Relaxed point defects in HfTa2C2 (R-3m)

Each is one defect in a periodic cell, named by the atoms that it adds and removes. Nearby atoms may have rearranged, and its site needn't be the most stable one. Unless it was free, the lattice is the bulk crystal's, which may come from another functional.

Cu in place of one Hf atom (C24CuHf11Ta24), relaxed in r2SCAN:
60
Lattice="4.7619 -8.2479 0 1.5873 6.415 7.5982 -9.5238 -5.4986 0" pbc="T T T"
Cu -0.01 -0.003 0.402
C -4.759 -11.875 1.443
C -6.346 -9.163 1.398
C -3.168 -9.166 1.401
C 0.006 -9.163 1.399
C -7.901 -6.432 1.443
C -4.76 -6.409 1.401
C -1.581 -6.412 1.399
C 1.604 -6.417 1.397
C -6.359 -3.672 1.397
C -3.171 -3.662 1.399
C 0.006 -3.65 1.396
C -1.617 -0.934 1.446
Ta -4.758 -10.073 2.583
Ta -6.34 -7.332 2.583
Ta -3.165 -7.326 2.565
Ta 0.011 -7.331 2.582
Ta -7.957 -4.594 2.558
Ta -4.767 -4.582 2.579
Ta -1.581 -4.573 2.582
Ta 1.599 -4.575 2.576
Ta -6.352 -1.838 2.579
Ta -3.179 -1.835 2.594
Ta 0.003 -1.815 2.574
Ta -1.571 0.91 2.574
Ta -1.613 -8.225 5.032
Ta -3.168 -5.533 5.032
Ta 0.018 -5.489 4.989
Ta 3.188 -5.486 5.01
Ta -4.763 -2.75 5.01
Ta -1.587 -2.758 5.007
Ta 1.605 -2.744 5.01
Ta 4.809 -2.722 5.045
Ta -3.182 0.005 5.007
Ta -0.003 -0.002 5.018
Ta 3.171 0.009 5.002
Ta 1.593 2.741 5.001
C -1.546 -6.392 6.137
C 4.732 -0.894 6.14
C 1.593 4.545 6.139
C -3.174 -3.681 6.192
C 0.006 -3.664 6.189
C 3.199 -3.652 6.191
C -4.774 -0.908 6.192
C -1.586 -0.916 6.188
C 1.593 -0.917 6.187
C -3.17 1.837 6.189
C 0.002 1.838 6.187
C 3.18 1.836 6.19
Hf -4.74 -4.614 7.589
Hf -1.6 -4.616 7.582
Hf 1.593 -4.579 7.593
Hf -6.366 -1.798 7.589
Hf -3.181 -1.837 7.589
Hf 0.006 -1.834 7.592
Hf 3.218 -1.83 7.596
Hf -4.798 0.922 7.582
Hf -1.585 0.922 7.592
Hf 1.601 0.924 7.595
Hf 0.025 3.702 7.596

Cu in place of one Ta atom (C24CuHf12Ta23), relaxed in r2SCAN:
60
Lattice="4.7619 -8.2479 0 1.5873 6.415 7.5982 -9.5238 -5.4986 0" pbc="T T T"
Hf -3.175 -10.993 0.004
Hf -4.773 -8.254 0.026
Hf 1.6 -8.256 0.025
Hf -6.346 -5.501 0.004
Hf 3.167 -5.504 0.004
Hf 1.579 -2.753 0.004
Hf -4.759 -2.748 0
Hf -1.588 -2.735 0.025
C -4.761 -11.909 1.403
C -6.35 -9.165 1.398
C -3.173 -9.161 1.397
C -0.005 -9.162 1.404
C -7.932 -6.416 1.403
C -4.759 -6.415 1.397
C -1.582 -6.412 1.386
C 1.595 -6.417 1.42
C -6.359 -3.671 1.417
C -3.175 -3.671 1.404
C 0.002 -3.658 1.42
C -1.594 -0.92 1.396
Ta -4.764 -10.087 2.595
Ta -6.356 -7.33 2.595
Ta -3.175 -7.331 2.58
Ta -0.003 -7.331 2.583
Ta -7.947 -4.588 2.576
Ta -4.757 -4.585 2.584
Ta -1.589 -4.585 2.583
Ta 1.587 -4.582 2.589
Ta -6.349 -1.827 2.584
Ta -3.173 -1.832 2.609
Ta 0.003 -1.815 2.59
Ta -1.57 0.91 2.59
Ta -1.585 -8.256 5.005
Ta -3.181 -5.493 5.005
Ta 0 -5.499 5.021
Ta 3.207 -5.504 5.024
Ta -4.771 -2.754 5.008
Ta -1.591 -2.711 5.03
Ta 1.598 -2.718 5.024
Ta 4.769 -2.745 4.998
Ta -3.143 -0.022 5.03
Cu 0.005 0.003 4.983
Ta 3.139 -0.023 5.022
Ta 1.549 2.73 5.022
C -1.586 -6.414 6.187
C -3.174 -3.663 6.184
C 0.002 -3.653 6.186
C 3.168 -3.669 6.188
C -4.759 -0.917 6.184
C -1.615 -0.933 6.193
C 1.618 -0.934 6.199
C 4.76 -0.913 6.185
C -3.163 1.828 6.186
C 3.16 1.824 6.187
C 0 1.868 6.199
C 1.589 4.579 6.185
Hf -3.171 -7.33 7.591
Hf 0.002 -1.819 7.578
Hf -1.574 0.912 7.578
Hf 1.574 0.909 7.572

Cu in place of one C atom (C23CuHf12Ta24), relaxed in r2SCAN:
60
Lattice="4.7619 -8.2479 0 1.5873 6.415 7.5982 -9.5238 -5.4986 0" pbc="T T T"
Hf -4.766 -8.25 0.001
Hf -4.76 -2.748 0.001
C -4.754 -11.917 1.39
C -6.364 -9.173 1.396
C -3.192 -9.183 1.413
C 0.01 -9.178 1.409
C -7.935 -6.407 1.39
C -4.787 -6.421 1.413
C 1.614 -6.419 1.406
C -6.346 -3.664 1.404
C -3.182 -3.65 1.409
C 0.01 -3.641 1.406
C -1.576 -0.91 1.393
Cu -1.591 -6.417 1.547
Ta -4.793 -10.11 2.581
Ta -6.39 -7.343 2.581
Ta -7.926 -4.576 2.586
Ta -4.753 -4.589 2.571
Ta 1.572 -4.591 2.565
Ta -6.351 -1.822 2.571
Ta -3.16 -1.824 2.585
Ta 0.012 -1.796 2.583
Ta -1.549 0.909 2.583
Ta -3.357 -7.437 2.685
Ta 0.179 -7.423 2.681
Ta -1.578 -4.381 2.681
Ta -1.583 -8.246 5.018
Ta -3.171 -5.496 5.018
Ta 0.002 -5.497 5.019
Ta 3.171 -5.497 4.992
Ta 1.587 -2.753 4.992
Ta 4.743 -2.76 5.023
Ta -4.752 -2.743 4.997
Ta -1.592 -2.734 5.012
Ta -3.164 -0.011 5.012
Ta 0.001 0 5.013
Ta 3.18 -0.008 4.987
Ta 1.583 2.758 4.987
C -1.591 -6.417 6.184
C -3.178 -3.666 6.193
C -0.001 -3.667 6.196
C 3.169 -3.669 6.193
C -4.764 -0.919 6.193
C -1.586 -0.916 6.209
C 1.595 -0.919 6.184
C 4.761 -0.917 6.188
C -3.177 1.833 6.196
C 0.001 1.84 6.184
C 3.177 1.834 6.179
C 1.586 4.581 6.188
Hf 0.004 -1.906 7.536
Hf -1.648 0.956 7.536
Hf 1.651 0.953 7.526
Hf -3.173 -7.33 7.592
Hf -4.755 -4.584 7.588
Hf -1.595 -4.59 7.597
Hf -6.348 -1.826 7.588
Hf 3.175 -1.83 7.595
Hf -4.773 0.913 7.597
Hf 0.002 3.664 7.595
